Relaxed structures from a DFT study of the Al-rich antiphase boundary on (1 1 1) with displacement vector 1/2[1 -1 1] in CsCl-type OsAl

They can include metastable forms and reference structures, such as a clean host or a free molecule. Learned potentials proposed many of the starting structures, and made any amorphous part.

The faulted cell (Al22Os20), relaxed in r2SCAN:
42
Lattice="4.2392 0 -0.0004 2.1196 3.6713 -0.0003 -0.0031 -0.0008 36.755" pbc="T T T"
Al 0 0 0
Os 4.239 2.447 0.866
Al 2.119 1.224 1.719
Os -0.001 0 2.6
Al 4.238 2.447 3.48
Os 2.119 1.224 4.295
Al 4.238 0 5.206
Os 4.238 2.447 6.096
Al 2.118 1.224 6.838
Os -0.001 0 7.918
Al 4.238 2.447 8.625
Al 2.118 1.223 9.752
Os 4.238 0 10.46
Al 4.238 2.447 11.539
Os 2.118 1.223 12.282
Al 6.357 3.671 13.172
Os 4.237 2.447 14.083
Al 2.117 1.223 14.897
Os 4.237 0 15.778
Al 4.237 2.447 16.658
Os 2.117 1.223 17.512
Al 6.356 3.67 18.377
Os 4.236 2.447 19.243
Al 2.116 1.223 20.097
Os 6.355 3.67 20.977
Al 4.235 2.447 21.858
Os 2.116 1.223 22.672
Al 6.354 3.67 23.583
Os 4.235 2.447 24.473
Al 2.115 1.223 25.216
Os 6.354 3.67 26.295
Al 4.235 2.446 27.003
Al 2.115 1.222 28.13
Os 6.354 3.67 28.837
Al 4.234 2.446 29.917
Os 2.115 1.222 30.659
Al 6.354 3.67 31.549
Os 4.234 2.446 32.46
Al 2.114 1.222 33.275
Os 6.353 3.67 34.155
Al 4.233 2.446 35.036
Os 2.114 1.222 35.889
